Computed properties of Sc3Ag2Al (P-3m1)

Sc3Ag2Al was built from Y3Ag2Al (P-3m1; itself a constructed crystal) by replacing Y by Sc.

Our DFT code relaxed the cell in r2SCAN, with our DFT code's soft PAW datasets, plane waves to 500 eV, Gaussian smearing of 0.1 eV. A copy was also relaxed with PBEsol (our DFT code).

Computing times, on virtual CPUs of a shared AMD EPYC server
Method | k-points | One run
r2SCAN (our DFT code) | 9×9×6 | 40 s on 1 CPU
PBEsol (our DFT code) | 9×9×6 | 20 s on 1 CPU
LAK (VASP) | 9×9×6 | not given
HSE06 (our DFT code) | 7×7×5 | 47 s on 4 CPUs
One run is the wall time to compute the 6-atom cell from scratch, at fixed geometry with those k-points, plus any analysis of its bands, orbitals and charges, which differs between methods.

The plasma energy is the unscreened one, from the bands' slopes on the Fermi surface, which was sampled on a fine grid of its own, and not on the k-mesh. It is not the plasmon's energy, which is shifted by transitions between bands. Among metals that have been measured, Drude fits to optical data mostly come within 10% of such values for simple and noble metals. They are up to about 40% lower for transition metals and their compounds, and lower still for strongly correlated ones. The mean over directions is a root mean square. The resistivity is only the part that phonons cause in a perfect, ordered crystal, by the Boltzmann equation with harmonic phonons and no thermal expansion. In tests, half of 74 compounds measured 1.1 to 2 times r2SCAN's value, or 1.2 to 2.1 times PBEsol's, in part from their defects. A quarter measured more, carbides often several times as much, and a few about a third less than was computed. The mean over directions is the inverse of the mean conductivity, and is near a polycrystal's value.

The crystal is trigonal (P-3m1). Its primitive cell in extended XYZ format, in Å:
6
Lattice="4.8125 0 0 -2.4062 4.1677 0 0 0 5.9302" pbc="T T T"
Al 0 0 2.965
Sc 0 0 0
Sc 0 2.778 1.877
Sc 2.406 1.389 4.054
Ag 0 2.778 4.73
Ag 2.406 1.389 1.2

Property | Method and value
Formation energy (eV/atom) | r2SCAN gives −0.364, PBEsol gives −0.365
Volume per atom (Å³) | r2SCAN gives 19.82, PBEsol gives 19.30
Resistivity from phonons at 300 K (mean over directions), in μΩ cm | r2SCAN gives 44.7, PBEsol gives 50.2
Drude plasma energy (mean over directions), in eV | r2SCAN gives 3.58, PBEsol gives 3.17

It has no band gap in r2SCAN, and the states at the Fermi level are mainly Sc d. It has none in HSE06 either. RPA@r2SCAN in the program VASP has no result, as it didn't converge within the allowed steps.

At 0 K, r2SCAN finds no imaginary vibration in a supercell of 48 atoms.